Relaxed structures: P63/mmc Be(0001) on Fddd Ag2SO4(001)

7 cells of Be(0001) on 1 of Ag2SO4(001), with [1-540] along [100]; the film is strained by −2.0% and −3.5% in the plane and −0.2% along its normal. The learned potential PET-MAD placed the film on the substrate, for up to three pairs of terminations. DFT then relaxed up to 6 Å on each side of the interface, with the rest of the substrate held and the rest of the film rigid, and the same atoms of each slab alone.

The interface (Ag12Be42O24S6), relaxed in r2SCAN+rVV10:
84
Lattice="5.7743 0 0 -2.8872 5.0776 0 0 0 43.2" pbc="T T F"
O 2.289 1.649 7.407
O 0.593 3.422 7.409
S 1.444 2.54 8.237
Ag 4.267 0.809 8.337
Ag -1.372 4.308 8.331
O 0.576 1.674 9.112
O 2.321 3.407 9.099
O 3.74 0.867 10.699
O -0.854 4.212 10.698
Ag 0.043 1.814 11.482
Ag 2.838 3.274 11.475
S 2.887 0 11.552
O 2.043 0.868 12.412
O 0.844 4.21 12.412
O -0.6 1.671 13.85
O 3.487 3.407 13.85
Ag 1.444 0.698 14.708
S -1.444 2.539 14.708
Ag 1.444 4.38 14.708
O 3.487 1.671 15.566
O -0.6 3.407 15.566
O 0.844 0.868 17.004
O 2.043 4.21 17.004
S 0 0 17.862
Ag 2.887 1.841 17.862
Ag 0 3.237 17.862
O 4.93 0.868 18.72
O -2.043 4.21 18.72
O 0.859 3.43 20.247
O 2.525 1.688 20.341
Ag -1.227 4.46 20.869
Ag 4.833 0.843 20.967
S 1.713 2.631 21.181
O 2.597 3.535 21.959
O 0.875 1.858 22.134
O 4.083 0.976 23.146
O -0.653 4.396 23.129
S 3.181 0.114 23.898
O 1.103 4.236 24.743
O 2.417 1.001 24.85
Ag 3.529 3.603 24.833
Ag -0.04 1.722 24.863
Be 1.224 4.309 26.405
Be 2.391 0.813 26.5
Be 0.384 0.008 26.925
Be -0.91 3.595 26.888
Be 4.501 1.447 26.959
Be 0.774 2.22 27.032
Be 2.819 2.947 27.013
Be -0.033 4.648 28.52
Be 4.92 0.267 28.702
Be 1.176 1 28.699
Be 3.248 1.737 28.675
Be -0.47 2.456 28.723
Be 1.592 3.175 28.737
Be -2.114 3.91 28.746
Be 0.371 0.034 30.512
Be 2.437 0.757 30.452
Be 4.501 1.485 30.511
Be 0.783 2.204 30.527
Be 2.848 2.932 30.522
Be -0.863 3.661 30.494
Be 1.193 4.38 30.46
Be 4.895 0.282 32.307
Be 1.183 1.007 32.307
Be 3.246 1.733 32.307
Be -0.466 2.458 32.307
Be 1.596 3.183 32.307
Be -2.116 3.909 32.307
Be -0.054 4.634 32.307
Be 0.371 0.032 34.093
Be 2.433 0.757 34.093
Be 4.495 1.483 34.093
Be 0.783 2.208 34.093
Be 2.845 2.933 34.093
Be -0.867 3.659 34.093
Be 1.196 4.384 34.093
Be 4.895 0.277 35.932
Be 1.183 1.003 35.932
Be 3.245 1.728 35.932
Be -0.467 2.454 35.932
Be 1.595 3.179 35.932
Be -2.116 3.904 35.932
Be -0.054 4.63 35.932

The strained slab of P63/mmc Be(0001) alone (Be42), relaxed in r2SCAN+rVV10:
42
Lattice="5.7743 0 0 -2.8872 5.0776 0 0 0 22.4" pbc="T T F"
Be 0.384 0.001 6.592
Be 2.446 0.726 6.592
Be 4.509 1.452 6.592
Be 0.796 2.177 6.592
Be 2.859 2.902 6.592
Be -0.853 3.628 6.592
Be 1.209 4.353 6.592
Be 4.897 0.259 8.452
Be 1.185 0.984 8.452
Be 3.247 1.71 8.452
Be -0.465 2.435 8.452
Be 1.597 3.16 8.452
Be -2.115 3.886 8.452
Be -0.052 4.611 8.452
Be 0.372 0.01 10.273
Be 2.434 0.735 10.273
Be 4.496 1.46 10.273
Be 0.784 2.186 10.273
Be 2.847 2.911 10.273
Be -0.865 3.637 10.273
Be 1.197 4.362 10.273
Be 4.897 0.258 12.088
Be 1.185 0.983 12.088
Be 3.248 1.709 12.088
Be -0.464 2.434 12.088
Be 1.598 3.159 12.088
Be -2.114 3.885 12.088
Be -0.052 4.61 12.088
Be 0.373 0.008 13.873
Be 2.435 0.733 13.873
Be 4.497 1.459 13.873
Be 0.785 2.184 13.873
Be 2.847 2.909 13.873
Be -0.865 3.635 13.873
Be 1.198 4.36 13.873
Be 4.897 0.253 15.712
Be 1.185 0.979 15.712
Be 3.247 1.704 15.712
Be -0.465 2.429 15.712
Be 1.598 3.155 15.712
Be -2.114 3.88 15.712
Be -0.052 4.606 15.712
